Relaxed point defects in LiWRu2 (Fm-3m)

Each is one defect in a periodic cell, named by the atoms that it adds and removes. Nearby atoms may have rearranged, and its site needn't be the most stable one. Unless it was free, the lattice is the bulk crystal's, which may come from another functional.

One Ru vacancy (Li16Ru31W16), relaxed in r2SCAN:
63
Lattice="-6.0014 6.0014 -6.0014 6.0014 6.0014 -6.0014 6.0014 -6.0014 -6.0014" pbc="T T T"
W 5.992 5.992 -14.994
Ru 1.5 1.5 -13.501
Ru 4.487 1.515 -13.489
Ru 1.515 4.487 -13.489
Ru 4.52 4.52 -13.522
Li 6.006 0.001 -12.002
W 6.004 3.004 -12.007
Li 8.997 2.999 -12.002
Li 0.001 6.006 -12.002
W 3.004 6.004 -12.007
Li 2.999 8.997 -12.002
Li 0.058 0.058 -11.945
Li 2.942 2.942 -11.945
Ru 1.5 -1.498 -10.503
Ru 4.487 -1.486 -10.488
Ru -1.498 1.5 -10.503
Ru 4.499 1.5 -10.503
Ru 7.502 1.5 -10.503
Ru -1.486 4.487 -10.488
Ru 1.5 4.499 -10.503
Ru 4.487 4.487 -10.517
Ru 1.5 7.502 -10.503
Li 2.942 0.058 -9.06
Li 0.058 2.942 -9.06
W 6.004 -0.004 -8.998
Li 8.997 0.001 -9.003
W 3.01 3.01 -8.993
Li 6.006 2.999 -9.003
W -0.004 6.004 -8.998
Li 2.999 6.006 -9.003
W 5.998 5.998 -9.005
Li 0.001 8.997 -9.003
Ru 1.515 -1.486 -7.516
Ru 4.52 -1.519 -7.483
Ru -1.486 1.515 -7.516
Ru 1.5 1.5 -7.504
Ru 4.487 1.486 -7.516
Ru 7.502 1.5 -7.502
Ru -1.519 4.52 -7.483
Ru 1.486 4.487 -7.516
Ru 4.482 4.482 -7.52
Ru 1.5 7.502 -7.502
W 5.992 -2.992 -6.011
Li 0.001 0.001 -5.997
W 3.004 -0.004 -5.999
W -0.004 3.004 -5.999
Li 2.999 2.999 -5.997
W 5.998 2.998 -6.005
W -2.992 5.992 -6.011
W 2.998 5.998 -6.005
Ru 1.5 -1.5 -4.501
Ru -1.5 1.5 -4.501
Ru 1.5 1.5 -4.501
Ru 4.501 1.5 -4.501
Ru 1.5 4.501 -4.501
Ru 4.516 4.516 -4.515
W 2.998 -2.997 -2.997
Li 2.999 0.001 -3.006
W -2.997 2.998 -2.997
Li 0.001 2.999 -3.006
W 3.004 3.004 -3.003
Ru 1.486 -1.486 -1.486
Ru -1.486 1.486 -1.486
